Relaxed surfaces of CoPt2B2 (R-3m)

Miller indices refer to the conventional cell with roughly a = 2.8 Å, c = 22.9 Å. A slab's termination, or an adsorbate's site, needn't be the most stable one. Unless it was free, the lattice is the bulk crystal's, which may come from another functional.

A (10-11) slab (20 B, 10 Co and 20 Pt atoms), relaxed in r2SCAN:
50
Lattice="2.9238 0 0 0 15.3686 0 0 0 25.6726" pbc="T T F"
Pt 0 6.868 7.52
Pt 1.462 14.553 7.52
B 0 0.679 7.732
Pt 1.462 4.291 7.665
B 1.462 8.363 7.732
Pt 0 11.975 7.664
B 0 2.834 7.938
B 1.462 10.519 7.938
Co 1.462 1.611 8.601
Co 0 9.295 8.601
B 0 7.233 9.551
B 1.462 14.917 9.551
Pt 0 3.339 10.074
Pt 1.462 11.023 10.073
Pt 1.462 5.87 10.266
Pt 0 13.555 10.266
Co 0 0.745 10.615
Co 1.462 8.43 10.615
B 1.462 2.154 11.051
B 0 9.838 11.051
B 1.462 7.062 12.045
B 0 14.747 12.045
Pt 1.462 3.471 12.682
Pt 0 11.155 12.682
Co 1.462 0.834 12.836
Co 0 8.519 12.836
Pt 0 5.882 12.991
Pt 1.462 13.566 12.991
B 0 2.291 13.627
B 1.462 9.975 13.627
B 0 7.199 14.621
B 1.462 14.884 14.622
Co 0 0.923 15.058
Co 1.462 8.608 15.058
Pt 0 3.483 15.407
Pt 1.462 11.167 15.407
Pt 1.462 6.014 15.599
Pt 0 13.698 15.599
B 1.462 2.12 16.121
B 0 9.804 16.121
Co 1.462 0.058 17.072
Co 0 7.742 17.072
B 1.462 6.519 17.735
B 0 14.203 17.734
B 0 0.99 17.941
B 1.462 8.674 17.941
Pt 0 5.062 18.008
Pt 1.462 12.746 18.008
Pt 1.462 2.485 18.153
Pt 0 10.169 18.153
